Relaxed structures from a DFT study of a vacancy of O in SnO2 (P42/mnm)

They can include metastable forms, forms that only their symmetry keeps from distorting, and reference structures, such as a clean host or a free molecule. Many lattices were held, and may come from another functional. Learned potentials proposed many of the starting structures, and made any amorphous part.

A supercell with the defect (79 O and 40 Sn atoms, charge +1, net moment 1 μB), relaxed in HSE06:
119
Lattice="9.5191 -4.7596 -6.4013 -4.7596 -9.5191 6.4013 -9.5191 4.7596 -6.4013" pbc="T T T"
O 0.96 -0.87 -11.237
O 1.46 -3.275 -9.608
O -1.454 -1.462 -9.624
O -3.289 1.442 -9.614
O -3.854 -5.723 -7.983
O -0.925 -3.846 -8.002
O 3.841 -3.835 -8.002
Sn -2.373 -2.375 -8.002
Sn 2.393 -2.368 -8.002
O -3.831 -0.926 -8.006
O 0.927 -0.918 -8.008
O -5.674 0.917 -8.002
O -1.482 -6.237 -6.401
O 3.293 -6.216 -6.402
Sn 4.755 -4.766 -6.402
Sn -4.77 -4.743 -6.402
Sn 0.02 -4.739 -6.402
O -3.295 -3.308 -6.402
O 1.467 -3.289 -6.402
O 6.236 -3.325 -6.402
O -6.208 -1.468 -6.402
O -1.449 -1.462 -6.402
Sn -4.754 -0.011 -6.402
Sn 0.001 -0.004 -6.402
O -8.069 1.484 -6.402
O -3.304 1.452 -6.401
O -5.63 -8.567 -4.835
O -0.953 -8.606 -4.82
O 3.829 -8.605 -4.798
Sn 7.096 -7.184 -4.786
Sn -7.146 -7.132 -4.807
Sn 2.38 -7.139 -4.8
O -3.855 -5.723 -4.821
O 0.91 -5.684 -4.8
O 5.672 -5.699 -4.802
O -5.686 -3.846 -4.796
O -0.925 -3.846 -4.801
O 3.842 -3.835 -4.801
Sn -7.141 -2.376 -4.801
Sn -2.372 -2.375 -4.802
Sn 2.393 -2.368 -4.801
O -8.585 -0.905 -4.805
O -3.831 -0.926 -4.797
O 0.927 -0.918 -4.795
O -5.675 0.917 -4.801
Sn -7.117 2.38 -4.806
Sn -2.322 -7.082 -4.735
O -1.456 -10.968 -3.206
Sn -4.752 -9.515 -3.203
Sn 0 -9.517 -3.197
Sn 4.744 -9.535 -3.201
O -3.292 -8.052 -3.198
O 1.445 -8.053 -3.202
O 6.213 -8.088 -3.179
O -6.22 -6.232 -3.204
O -1.44 -6.194 -3.166
O 3.298 -6.218 -3.202
Sn -9.519 -4.757 -3.205
Sn -4.775 -4.775 -3.2
Sn 4.761 -4.765 -3.203
Sn 0.023 -4.736 -3.193
O -8.074 -3.294 -3.199
O -3.306 -3.328 -3.223
O 1.46 -3.275 -3.195
O -6.221 -1.458 -3.2
O -1.454 -1.462 -3.179
O -10.958 -1.435 -3.235
Sn -9.496 0.024 -3.209
Sn -4.759 -0.006 -3.198
O -3.289 1.442 -3.189
Sn -11.841 -2.323 -1.667
Sn 2.373 -11.892 -1.594
O 0.917 -10.441 -1.598
O -5.679 -8.602 -1.606
O -0.924 -8.592 -1.601
O 3.833 -8.605 -1.606
Sn -7.145 -7.153 -1.604
Sn -2.382 -7.138 -1.582
Sn 2.378 -7.136 -1.601
O -8.596 -5.68 -1.609
O -3.845 -5.689 -1.603
O 0.935 -5.664 -1.596
O -10.473 -3.846 -1.582
O -5.69 -3.846 -1.604
O -0.922 -3.832 -1.599
Sn -7.139 -2.38 -1.601
Sn -2.423 -2.424 -1.615
Sn 2.403 -2.379 -1.595
O -8.609 -0.924 -1.601
O -3.847 -0.94 -1.6
O 0.96 -0.869 -1.566
O -1.454 -10.967 0
O 3.295 -10.968 0
Sn 0.001 -9.509 0
O -3.307 -8.064 0
O 1.458 -8.055 0
O -10.956 -6.22 0
O -6.23 -6.229 0
O -1.456 -6.212 -0.001
Sn -9.497 -4.77 0
Sn -4.781 -4.777 0
Sn 0.003 -4.752 0
O -8.068 -3.298 0
O -3.323 -3.331 0
O -1.516 -1.512 0
Sn -0.115 -0.118 0
O 0.917 -10.44 1.598
O -5.679 -8.603 1.605
O -0.924 -8.591 1.601
Sn -7.145 -7.153 1.603
Sn -2.382 -7.138 1.582
O -8.597 -5.68 1.608
O -3.844 -5.688 1.603
O -0.922 -3.832 1.598
O -1.456 -10.968 3.206
Sn -4.752 -9.515 3.202
O -3.291 -8.052 3.197
O -6.22 -6.233 3.204
O -5.63 -8.568 4.834
